Relaxed surfaces of MgSiMn (P4/nmm)

Miller indices refer to the conventional cell with roughly a = 4.0 Å, c = 6.3 Å. A slab's termination, or an adsorbate's site, needn't be the most stable one. Unless it was free, the lattice is the bulk crystal's, which may come from another functional.

A (001) slab (4 Mg, 4 Mn and 4 Si atoms), relaxed in RPBE:
12
Lattice="3.9313 0 0 0 3.9313 0 0 0 25.1073" pbc="T T F"
Mg 2.948 2.948 7.262
Si 0.983 0.983 7.786
Mn 2.948 0.983 9.324
Mn 0.983 2.948 9.324
Si 2.948 2.948 10.812
Mg 0.983 0.983 11.509
Mg 2.948 2.948 13.599
Si 0.983 0.983 14.295
Mn 2.948 0.983 15.783
Mn 0.983 2.948 15.783
Si 2.948 2.948 17.321
Mg 0.983 0.983 17.846

A (001) slab with H added as an adsorbate (1 H, 8 Mg, 8 Mn and 8 Si atoms), relaxed in RPBE with the first 16 atoms held:
25
Lattice="3.9313 3.9313 0 -3.9313 3.9313 0 0 0 25.1073" pbc="T T F"
Mg -0.983 2.948 6.012
Mg 2.948 2.948 6.012
Si 0.983 0.983 6.536
Si 0.983 4.914 6.536
Mn -0.983 0.983 8.074
Mn -2.948 2.948 8.074
Mn 0.983 2.948 8.074
Mn -0.983 4.914 8.074
Si -0.983 2.948 9.562
Si 2.948 2.948 9.562
Mg 0.983 0.983 10.259
Mg 0.983 4.914 10.259
Mg -0.983 2.948 12.349
Mg 2.948 2.948 12.349
Si 0.983 0.983 13.045
Si 0.983 4.914 13.045
Mn -0.983 1 14.519
Mn -2.931 2.949 14.519
Mn 0.966 2.949 14.518
Mn -0.983 4.897 14.518
Si 2.948 2.948 15.935
Si -0.982 2.949 16.059
Mg 0.984 0.984 16.469
Mg 0.983 4.914 16.469
H 2.942 2.943 17.506

A (001) slab with CH3 added as an adsorbate (1 C, 3 H, 8 Mg, 8 Mn and 8 Si atoms), relaxed in RPBE with the first 16 atoms held:
28
Lattice="3.9313 3.9313 0 -3.9313 3.9313 0 0 0 25.1073" pbc="T T F"
Mg -0.983 2.948 6.012
Mg 2.948 2.948 6.012
Si 0.983 0.983 6.536
Si 0.983 4.914 6.536
Mn -0.983 0.983 8.074
Mn -2.948 2.948 8.074
Mn 0.983 2.948 8.074
Mn -0.983 4.914 8.074
Si -0.983 2.948 9.562
Si 2.948 2.948 9.562
Mg 0.983 0.983 10.259
Mg 0.983 4.914 10.259
Mg -0.983 2.948 12.349
Mg 2.948 2.948 12.349
Si 0.983 0.983 13.045
Si 0.983 4.914 13.045
Mn 0.981 2.948 14.519
Mn -0.984 4.917 14.517
Mn 2.947 4.912 14.517
Mn 0.978 6.88 14.517
Si -0.988 2.948 16.026
Si 2.941 2.948 15.987
Mg 0.981 0.986 16.407
Mg 0.981 4.911 16.407
C 2.933 2.948 18.014
H 0.027 6.88 18.431
H 2.433 3.832 18.453
H -1.498 5.996 18.453

A (001) slab with CH3 added as an adsorbate (1 C, 3 H, 8 Mg, 8 Mn and 8 Si atoms), relaxed in RPBE with the first 16 atoms held:
28
Lattice="3.9313 3.9313 0 -3.9313 3.9313 0 0 0 25.1073" pbc="T T F"
Mg -0.983 2.948 6.012
Mg 2.948 2.948 6.012
Si 0.983 0.983 6.536
Si 0.983 4.914 6.536
Mn -0.983 0.983 8.074
Mn -2.948 2.948 8.074
Mn 0.983 2.948 8.074
Mn -0.983 4.914 8.074
Si -0.983 2.948 9.562
Si 2.948 2.948 9.562
Mg 0.983 0.983 10.259
Mg 0.983 4.914 10.259
Mg -0.983 2.948 12.349
Mg 2.948 2.948 12.349
Si 0.983 0.983 13.045
Si 0.983 4.914 13.045
Mn 0.984 2.963 14.52
Mn -0.968 4.913 14.519
Mn 2.934 4.913 14.52
Mn 0.984 6.865 14.519
Si -0.982 2.948 15.957
Si -0.981 6.878 15.958
Mg -2.947 4.913 16.549
Mg 0.988 4.91 16.926
C 1.009 4.896 19.08
H 0.675 3.924 19.475
H 2.02 5.089 19.471
H 0.339 5.671 19.486
